Relaxed structures: amorphous In8Se61S31

A learned potential made each cell by melting and quenching, and DFT then relaxed it at 0 K.

A cell of the glass, with its volume free (8 In, 31 S and 61 Se atoms), relaxed in r2SCAN+rVV10:
100
Lattice="14.2249 0 0 0 14.2249 0 0 0 14.2249" pbc="T T T"
Se 0.314 6.376 0.18
S 0.193 9.963 0.268
Se 7.644 13.876 0.338
In 3.109 0.945 0.401
In 9.784 2.516 0.528
Se 9.016 10.581 0.598
In 13.448 1.688 0.738
Se 4.018 8.87 0.689
In 10.275 12.915 0.958
S 4.232 5.371 1.099
Se 11.732 7.778 1.239
Se 7.341 7.631 1.284
Se 12.108 3.913 1.661
Se 12.773 12.231 1.723
Se 1.503 2.646 1.793
Se 5.169 1.821 2.074
Se 4.867 11.798 2.059
Se 2.636 12.998 2.12
Se 5.787 9.144 2.283
S 8.853 2.491 2.823
Se 13.166 0.037 2.872
Se 10.527 8.998 2.918
In 7.394 0.35 3.011
Se 4.453 5.811 3.194
Se 8.764 7.48 3.152
Se 6.605 4.701 3.296
S 2.181 9.557 3.333
S 9.617 13.205 3.423
Se 0.168 8.685 3.465
In 10.825 1.147 3.879
Se 5.945 12.488 3.936
Se 12.348 3.347 3.954
Se 0.515 6.473 4.078
S 2.181 13.692 4.158
Se 3.655 2.942 4.5
Se 3.7 0.751 5.198
Se 2.943 10.485 5.184
Se 12.093 10.443 5.286
Se 7.523 5.291 5.351
Se 9.765 10.787 5.529
Se 7.248 1.035 5.742
S 2.025 4.004 5.769
S 13.174 12.309 5.8
Se 4.027 8.651 6.141
Se 13.958 6.564 6.356
Se 9.465 1.175 6.463
Se 14.013 1.485 6.605
Se 6.303 3.982 6.859
S 9.356 8.991 6.916
S 7.333 9.034 7.045
S 0.606 8.436 7.083
S 4.399 12.593 7.394
Se 1.65 2.796 7.485
Se 4.658 5.554 7.507
S 0.177 12.251 7.453
Se 6.599 12.323 7.619
Se 9.944 13.379 7.689
Se 2.578 8.236 7.996
Se 12.868 1.143 8.526
Se 4.638 1.56 8.54
S 6.845 10.331 8.576
S 12.321 9.34 9.013
S 3.836 13.798 8.967
Se 12.178 7.093 9.191
Se 13.391 13.035 9.199
S 5.526 6.478 9.307
Se 8.687 4.035 9.41
S 6.707 1.198 9.466
S 10.084 0.128 9.716
Se 10.406 10.14 9.652
Se 1.377 5.377 9.774
S 7.059 2.917 10.463
Se 13.524 5.866 10.722
S 2.925 11.17 10.733
Se 10.464 3.561 10.874
Se 4.602 5.173 10.86
Se 9.178 12.861 11.091
S 0.56 8.928 11.219
S 2.778 6.306 11.328
S 0.959 10.864 11.302
S 10.818 11.471 11.482
Se 0.655 1.228 11.629
S 5.7 8.771 11.829
S 7.645 9.272 12.071
Se 10.662 5.462 12.208
Se 14.031 3.21 12.565
Se 4.134 11.7 12.552
Se 4.454 13.975 12.584
S 3.737 2.925 12.825
Se 7.158 5.141 12.964
S 7.575 11.045 13.177
S 7.735 1.535 13.399
S 5.04 7.604 13.425
Se 1.32 8.275 13.477
Se 0.779 14.021 13.471
Se 11.271 0.703 13.644
In 1.943 4.259 14.005
Se 12.308 9.528 14.022
Se 9.237 5.116 14.098
In 5.851 3.189 14.203

A cell of the glass, with its volume free (8 In, 31 S and 61 Se atoms), relaxed in r2SCAN+rVV10:
100
Lattice="14.4386 0 0 0 14.4386 0 0 0 14.4386" pbc="T T T"
Se 6.134 2.058 0.368
Se 9.681 2.504 0.502
S 11.848 5.33 0.855
Se 7.751 11.694 1.074
S 8.771 6.592 1.475
S 9.231 8.636 1.468
Se 5.507 10.963 1.463
Se 10.736 13.338 1.589
Se 13.052 14.09 1.664
Se 2.287 10.034 1.832
Se 12.945 1.881 2.042
S 2.602 2.151 2.014
S 2.783 5.654 2.035
Se 1.324 3.983 2.1
Se 9.592 0.8 2.174
S 13.095 10.724 2.883
S 4.993 12.027 3.327
Se 1.987 0.591 3.413
Se 1.239 8.609 3.391
Se 9.955 9.245 3.447
Se 5.418 3.557 3.542
Se 12.259 8.82 3.643
Se 2.789 6.918 3.847
Se 6.475 7.43 3.885
S 7.017 0.385 4.198
Se 7.47 2.562 4.192
Se 13.29 4.824 4.336
S 11.312 5.786 4.616
Se 8.167 6.091 4.622
Se 13.355 12.132 4.568
In 12.633 2.286 4.657
Se 7.074 9.551 4.86
S 1.115 12.098 4.856
Se 4.96 10.495 4.957
S 4.873 4.924 5.193
Se 3.454 0.531 5.251
Se 10.336 2.057 5.913
Se 1.548 3.934 6.003
Se 13.741 0.524 6.237
Se 6.292 14.163 6.164
In 10.558 4.618 6.67
Se 1.513 11.064 6.733
Se 3.796 4.054 6.872
S 8.284 11.481 6.904
In 1.684 1.347 6.955
Se 7.942 5.261 7.034
Se 14.331 7.683 7.037
S 8.147 13.459 7.243
Se 7.152 3.037 7.486
In 0.161 5.234 7.869
Se 9.852 8.895 8.046
In 11.892 1.342 8.109
S 1.794 8.072 8.164
S 5.809 9.022 8.246
S 12.401 4.03 8.254
Se 1.706 12.792 8.375
Se 11.047 6.981 8.534
Se 4.11 12.386 8.49
Se 6.812 10.883 8.631
Se 11.093 13.223 8.617
Se 13.192 12.255 9.042
S 4.828 1.403 9.168
Se 2.642 1.833 9.35
S 6.01 3.017 9.445
Se 6.747 7.481 9.671
S 13.807 1.589 9.879
S 1.338 8.738 10.004
Se 9.896 2.054 10.056
Se 9.744 5.736 10.135
Se 1.319 5.112 10.211
Se 9.835 10.031 10.168
Se 4.898 6.316 10.378
S 4.683 12.872 10.556
Se 12.053 9.818 10.865
Se 0.194 7.013 10.959
In 12.112 3.085 11.081
In 13.768 13.811 11.091
In 10.199 14.103 11.059
S 11.359 5.461 11.561
S 5.807 9.895 11.713
Se 8.327 12.413 11.844
Se 3.989 11.295 11.925
S 3.899 7.456 12.111
Se 1.662 13.381 12.115
S 3.868 3.014 12.257
Se 11.919 8.425 12.769
Se 1.773 2.642 12.893
Se 11.964 13.922 12.91
S 13.06 2.869 13.415
S 6.35 9.199 13.453
S 8.019 2.056 13.602
S 5.013 7.387 13.726
Se 14.138 10.966 13.727
Se 7.495 13.321 13.834
Se 1.731 0.502 13.873
Se 4.985 3.889 13.932
S 13.247 4.856 13.937
Se 9.85 5.827 14.184
Se 1.453 9.436 14.171
S 12.271 9.951 14.338

A cell of the glass, with its volume free (8 In, 31 S and 61 Se atoms), relaxed in r2SCAN+rVV10:
100
Lattice="14.2624 0 0 0 14.2624 0 0 0 14.2624" pbc="T T T"
Se 9.211 12.24 0.17
In 4.89 12.774 0.406
Se 13.487 6.044 0.7
Se 3.662 10.416 0.824
In 4.481 2.567 0.944
Se 1.014 2.943 0.977
Se 0.03 12.837 0.97
S 6.956 2.771 1.109
Se 11.819 9.914 1.06
S 11.623 0.585 1.448
Se 8.194 8.17 1.492
In 1.742 0.452 1.883
Se 9.701 1.289 2.088
Se 3.573 5.897 2.131
Se 6.727 13.416 2.08
S 7.134 10.034 2.16
Se 1.432 8.514 2.273
S 11.576 4.063 2.548
In 1.322 11.121 2.501
Se 5.045 9.602 2.602
Se 13.706 7.341 2.688
Se 10.768 11.232 2.689
In 12.646 13.219 3.235
Se 3.452 2.212 3.326
In 13.903 3.347 3.251
S 3.032 12.926 3.273
S 5.182 5.004 3.43
S 10.215 2.951 3.531
In 5.25 0.361 3.814
S 0.016 0.938 4.019
S 7.222 2.281 4.137
S 6.26 6.522 4.239
Se 9.12 13.138 4.315
Se 0.935 5.052 4.751
Se 14.182 11.55 4.8
Se 9.58 6.281 5.196
In 1.572 13.529 5.265
Se 11.042 14.012 5.326
S 12.473 8.425 5.538
Se 11.908 6.302 5.552
Se 3.425 8.204 5.581
Se 4.214 10.449 5.795
Se 7.41 2.984 6.113
Se 8.17 11.79 6.084
Se 5.266 6.922 6.199
Se 5.222 13.663 6.213
S 1.321 3.736 6.494
S 10.021 10.873 6.776
Se 3.222 0.387 6.926
S 8.752 7.025 7.12
Se 8.834 1.444 7.212
Se 12.215 2.964 7.49
Se 12.766 9.047 7.654
S 14.232 0.214 7.812
Se 11.026 12.522 7.824
Se 0.782 9.43 7.879
S 3.649 10.927 7.878
Se 14.07 4.343 7.961
Se 1.694 7.312 8.432
S 9.147 5.64 8.556
S 0.359 12.699 8.667
Se 12.49 1.186 8.972
S 5.92 1.221 9.152
Se 7.966 2.086 9.331
Se 11.13 6.164 9.344
Se 5.269 10.436 9.296
S 6.702 12.079 9.255
Se 4.02 4.492 9.528
S 5.867 5.533 9.945
S 10.907 11.46 9.959
Se 2.141 12.871 10.016
S 0.403 6.916 10.205
Se 5.831 13.762 10.488
Se 1.582 2.186 10.681
S 10.48 7.795 10.791
Se 10.632 3.573 11.246
Se 11.788 12.933 11.244
Se 5.451 7.308 11.299
Se 3.654 2.91 11.364
S 10.011 0.035 11.584
Se 14.253 3.582 11.752
S 0.099 10.747 11.926
Se 6.999 3.199 11.972
Se 1.657 6.536 11.967
Se 1.096 12.74 12.126
Se 12.034 7.897 12.27
Se 8.838 4.623 12.35
S 2.467 8.503 12.551
S 7.945 12.413 12.578
Se 10.893 1.69 12.7
Se 6.113 11.253 12.894
Se 6.268 6.803 13.404
S 0.871 9.53 13.359
Se 10.676 10.704 13.433
Se 7.259 1.499 13.594
Se 13.613 2.35 13.624
S 8.229 8.109 13.59
S 3.454 0.516 14.081
Se 11.367 6.462 14.12
Se 3.921 4.986 14.247

A cell of the glass, with its volume free (8 In, 31 S and 61 Se atoms), relaxed in r2SCAN+rVV10:
100
Lattice="14.3953 0 0 0 14.3953 0 0 0 14.3953" pbc="T T T"
Se 12.878 9.103 0.022
Se 0.849 6.349 0.117
Se 4.213 9.429 0.128
Se 7.58 11.319 0.121
Se 9.871 7.795 0.162
Se 0.775 8.762 0.272
Se 14.341 13.494 0.359
Se 1.723 11.945 0.678
Se 4.241 5.209 0.872
Se 5.422 11.226 1.026
Se 7.887 3.652 1.338
Se 11.394 11.641 1.331
S 10.059 13.429 1.682
Se 11.447 0.663 1.936
Se 2.145 5.729 1.913
Se 7.249 1.424 2.028
Se 4.239 14.149 1.99
Se 13.588 3.071 2.132
Se 8.97 8.95 2.103
Se 12.062 6.413 2.424
S 2.729 12.531 2.507
Se 9.905 3.66 2.695
Se 10.903 9.979 2.912
S 2.363 2.692 3.014
S 0.495 1.66 3.094
S 10.143 5.715 3.326
Se 4.054 8.226 3.386
Se 6.008 6.95 3.517
Se 3.825 1.265 3.737
Se 14.257 10.316 3.672
S 13.545 5.715 3.928
S 11.245 1.252 4.245
Se 7.507 1.452 4.342
Se 5.102 5.023 4.546
S 7.03 12.32 4.604
Se 0.898 8.517 4.779
Se 7.668 10.219 4.782
Se 9.531 0.156 4.864
S 4.327 9.843 4.936
S 13.701 7.133 5.393
In 14.373 11.887 5.706
Se 1.463 14.105 5.714
Se 9.615 10.208 6.083
Se 5.764 12.608 6.397
Se 10.794 6.426 6.465
S 8.637 5.993 6.586
Se 5.379 8.909 6.642
S 12.342 13.074 6.729
Se 1.418 3.435 6.842
S 5.129 5.221 6.759
S 13.618 3.109 6.862
In 13.803 0.691 7.157
S 1.602 10.814 7.303
S 3.377 6.019 7.361
Se 7.08 1.209 7.545
Se 8.44 4.017 7.509
S 12.421 9.725 7.539
S 4.965 1.689 7.57
S 7.163 13.37 7.882
In 2.241 13.152 8.075
Se 3.879 8.105 8.179
Se 8.757 9.511 8.215
In 10.998 7.891 8.577
In 0.196 9.391 8.769
In 12.217 11.932 9
S 11.19 1.352 9.148
In 2.02 2.645 9.26
S 4.109 12.162 9.337
Se 0.856 7.007 9.403
Se 0.679 0.304 9.475
Se 4.616 2.681 9.596
Se 9.573 11.442 9.708
Se 8.369 4.413 9.843
Se 12.382 3.05 9.877
Se 6.382 5.635 10.061
S 7.235 7.647 10.507
S 4.813 13.659 10.525
Se 11.395 14.005 10.526
S 13.892 10.92 10.669
Se 11.568 7.072 10.898
Se 1.258 3.986 11.36
S 1.183 7.594 11.515
S 3.215 7.87 11.733
Se 9.929 10.631 11.841
In 12.297 9.338 11.861
Se 11.179 3.324 11.981
Se 3.523 4.361 11.951
Se 3.671 9.99 12.192
Se 6.596 8.14 12.541
Se 3.865 13.47 12.52
Se 0.394 14.027 12.511
S 2.326 0.672 12.66
S 7.204 12.617 12.701
S 6.792 0.096 13.244
Se 8.851 1.164 13.185
Se 12.679 4.505 13.284
S 8.127 3.144 13.416
S 3.838 3.486 13.973
Se 7.84 6.766 14.003
Se 14.291 3.044 14.158

A cell of the glass, with its volume free (8 In, 31 S and 61 Se atoms), relaxed in r2SCAN+rVV10:
100
Lattice="14.3408 0 0 0 14.3408 0 0 0 14.3408" pbc="T T T"
Se 12.998 3.771 0.01
S 3.446 9.096 0.02
Se 10.365 11.773 0.185
Se 6.85 13.944 0.308
Se 12.638 12.138 0.636
In 3.935 11.447 0.813
In 12.673 0.382 0.909
Se 0.296 8.978 0.903
Se 1.608 12.731 0.853
Se 7.627 8.137 1.397
Se 12.419 8.64 1.664
Se 7.293 2.864 1.809
Se 9.666 3.041 1.788
S 3.831 2.356 1.853
Se 10.203 0.823 2.195
Se 9.32 12.073 2.274
Se 12.241 6.45 2.504
Se 14.128 1.657 2.623
In 5.928 13.57 2.761
Se 1.544 4.94 2.928
S 2.303 6.999 2.892
Se 5.175 11.129 3.023
S 8.491 6.876 3.118
S 3.895 0.814 3.18
Se 9.737 10.098 3.485
In 1.438 14.249 3.531
S 5.605 5.406 3.661
Se 0.862 11.761 3.768
Se 6.47 3.413 3.963
S 6.943 6.799 4.393
S 1.397 8.06 4.381
Se 11.812 10.341 4.553
Se 7.681 14.322 4.583
Se 11.362 1.124 4.724
Se 12.718 6.408 4.825
Se 2.663 4.078 4.872
Se 10.154 3.198 5.117
In 2.541 11.196 5.631
Se 3.126 8.659 5.691
S 4.217 13.12 5.72
Se 10.719 6.048 5.969
Se 0.881 3.186 6.088
Se 7.363 10.162 6.071
Se 1.167 0.834 6.163
In 6.622 12.601 6.324
In 6.987 1.614 6.664
Se 11.282 11.078 6.723
Se 10.746 0.201 6.827
Se 9.629 8.077 6.788
Se 4.79 2.902 6.942
S 12.323 13.003 6.9
S 9.186 2.897 7.017
Se 0.48 6.202 7.304
In 3.583 0.615 7.359
Se 5.619 9.226 7.352
Se 0.252 8.562 7.57
Se 1.246 11.789 7.868
Se 6.939 14.044 8.419
S 12.629 3.415 8.555
Se 8.829 7.43 8.887
Se 12.652 8.703 8.851
S 2.466 10.58 9.228
S 12.917 1.544 9.312
Se 10.913 4.552 9.388
S 5.635 10.156 9.376
S 4.255 11.65 9.456
Se 0.615 5.615 9.595
S 3.37 0.438 9.818
Se 8.531 11.68 9.842
Se 2.171 2.284 9.982
Se 10.519 12.899 10.146
S 2.28 6.825 10.269
Se 3.948 5.3 10.412
Se 5.729 6.781 10.407
Se 10.018 8.5 10.656
S 9.273 1.63 10.832
Se 7.086 1.538 10.946
Se 0.088 1.754 10.949
S 13.685 8.705 10.864
Se 13.817 12.138 11.068
S 8.633 10.065 11.335
Se 11.668 5.559 11.382
S 1.575 12.247 11.772
S 10.018 14.307 11.77
S 12.968 10.274 11.925
S 5.845 7.624 12.429
Se 4.352 9.309 12.383
S 1.662 4.407 12.866
Se 6.997 2.894 12.953
S 10.253 4.839 12.968
S 8.616 6.017 13.005
S 4.836 3.215 13.096
Se 12.074 1.922 13.224
S 1.663 13.714 13.169
Se 5.629 12.433 13.354
Se 0.38 7.396 13.545
Se 2.413 6.219 13.869
Se 3.753 1.569 14.069
Se 9.222 7.908 14.119
S 0.813 3.233 14.306

A cell of the glass, with its volume free (8 In, 31 S and 61 Se atoms), relaxed in r2SCAN+rVV10:
100
Lattice="14.3103 0 0 0 14.3103 0 0 0 14.3103" pbc="T T T"
S 3.581 2.523 0.077
In 12.538 5.625 0.088
Se 5.914 13.499 0.079
Se 12.198 2.998 0.265
S 8.025 13.555 0.453
S 2.772 7.409 0.711
Se 7.665 9.49 0.718
In 12.114 9.582 0.725
Se 3.669 10.888 0.834
In 0.93 2.87 0.873
Se 10.047 2.381 0.968
Se 0.471 0.351 1.137
Se 10.098 6.225 1.466
Se 10.531 11.615 1.734
In 0.639 8.22 1.786
S 14.053 10.562 1.887
Se 6.712 2.19 1.977
In 3.536 5.614 2.286
Se 6.15 5.612 2.347
Se 2.454 0.241 2.483
Se 8.916 10.176 2.587
Se 13.433 6.214 2.798
Se 11.456 7.694 2.825
Se 1.511 4.159 3.009
Se 5.792 0.592 3.431
Se 8.295 3.115 3.478
Se 6.495 7.64 3.464
Se 2.374 12.466 3.486
Se 12.122 1.298 3.741
Se 1.994 8.971 4.056
Se 9.214 13.877 4.418
Se 3.378 7.224 4.665
S 11.451 13.799 4.753
S 5.278 2.25 4.86
Se 13.199 9.188 5.042
Se 0.572 12.722 5.024
Se 5.573 11.143 5.268
S 7.126 2.78 5.433
Se 12.453 2.983 5.367
S 11.181 9.98 5.554
Se 6.359 7.035 5.75
Se 1.393 1.728 5.928
S 2.088 5.733 5.855
S 10.438 3.449 6.102
Se 7.685 11.077 6.224
Se 8.438 6.076 6.263
Se 13.174 7.17 6.379
Se 8.185 13.395 6.44
S 1.505 13.859 6.601
Se 4.125 10.413 7.06
S 11.374 11.24 7.16
Se 1.008 6.942 7.283
Se 9.563 7.754 7.447
Se 4.582 0.409 7.591
Se 10.094 2.048 7.793
Se 5.105 3.781 7.834
S 1.394 2.609 7.946
S 5.933 1.899 8.568
Se 13.917 9.674 8.623
S 13.837 2.49 8.792
S 11.761 10.067 8.813
Se 5.16 7.515 8.94
Se 4.998 11.402 8.969
Se 3.772 13.392 9.32
Se 3.564 4.677 9.414
Se 0.637 11.651 9.409
S 13.748 0.6 9.601
S 10.514 3.293 9.561
Se 8.686 7.507 9.609
S 6.838 8.712 9.657
S 8.959 11.626 9.821
Se 10.278 13.347 9.863
Se 8.528 3.964 10.282
Se 13.839 5.931 10.295
S 4.939 5.923 10.545
S 11.998 6.994 10.84
Se 1.462 7.125 10.94
Se 2.045 10.874 11.067
Se 7.408 11.938 11.358
Se 14.12 0.591 11.79
Se 11.42 12.781 11.931
Se 7.968 2.586 12.05
S 10.967 5.828 12.206
S 5.51 0.36 12.449
S 4.646 8.733 12.356
S 12.052 0.458 12.606
S 7.346 6.478 12.597
Se 3.468 0.999 12.73
Se 10.704 9.634 12.736
In 2.159 5.872 13.108
Se 0.845 10.843 13.141
S 0.321 4.217 13.22
Se 5.083 10.707 13.229
In 8.915 11.488 13.499
In 9.337 7.587 13.622
Se 5.594 7.21 13.695
S 4.214 4.37 13.758
S 13.603 7.834 13.856
Se 8.639 3.784 14.021
S 2.17 12.208 14.235
